Relaxed point defects in Ag9Te2Li4 (P-3)

Each is one defect in a periodic cell, named by the atoms that it adds and removes. Nearby atoms may have rearranged, and its site needn't be the most stable one. Unless it was free, the lattice is the bulk crystal's, which may come from another functional.

One Li vacancy (Ag36Li15Te8), relaxed in r2SCAN:
59
Lattice="-9.8381 0 0 4.9191 -8.5201 0 0 0 14.6073" pbc="T T T"
Ag -7.381 -4.253 0.024
Ag -2.464 -4.265 0.024
Ag -4.919 -2.84 0.022
Ag -4.912 -0.001 0.024
Ag -2.462 -7.111 0.066
Ag 2.471 -7.097 0.066
Ag -0.008 -2.832 0.066
Ag 0 0 0.102
Ag -0.82 -7.096 2.415
Ag -3.286 -5.685 2.411
Ag 1.636 -5.683 2.415
Ag -5.736 -4.265 2.394
Ag -0.816 -4.262 2.415
Ag -8.199 -2.832 2.411
Ag -3.277 -2.835 2.394
Ag -5.745 -1.42 2.394
Ag -3.272 -0.003 2.411
Ag -3.272 -8.519 2.477
Ag 4.095 -7.094 2.477
Ag -0.822 -1.427 2.477
Li -0.003 -8.516 4.8
Li -2.455 -4.26 4.8
Li 2.457 -4.265 4.8
Te 0 -5.68 5.201
Te -4.915 -5.571 5.229
Te -7.287 -1.478 5.229
Te -2.556 -1.47 5.229
Li -2.703 -7.244 6.021
Li 2.706 -7.239 6.021
Li -0.003 -2.557 6.021
Li -4.919 -2.84 6.18
Li 0 -5.68 8.064
Li -4.917 -5.663 8.165
Li -7.365 -1.43 8.165
Li -2.475 -1.427 8.165
Te -2.463 -7.106 8.869
Te 2.467 -7.1 8.869
Te -0.004 -2.834 8.869
Te -4.919 -2.84 9.052
Li 0.001 -8.465 9.747
Li -2.413 -4.289 9.747
Li 2.411 -4.286 9.747
Li 0 0 9.76
Ag -1.639 -8.513 12.228
Ag 3.287 -8.513 12.244
Ag -4.097 -7.111 12.244
Ag 0.828 -7.102 12.23
Ag -1.645 -5.687 12.23
Ag 3.273 -5.683 12.228
Ag -4.097 -4.26 12.201
Ag 0.817 -4.252 12.23
Ag -6.56 -2.842 12.201
Ag -1.634 -2.844 12.228
Ag -4.1 -1.418 12.201
Ag 0.81 -1.416 12.244
Ag -4.919 -5.684 14.596
Ag 0 -5.68 14.596
Ag -7.382 -1.419 14.596
Ag -2.457 -1.418 14.596
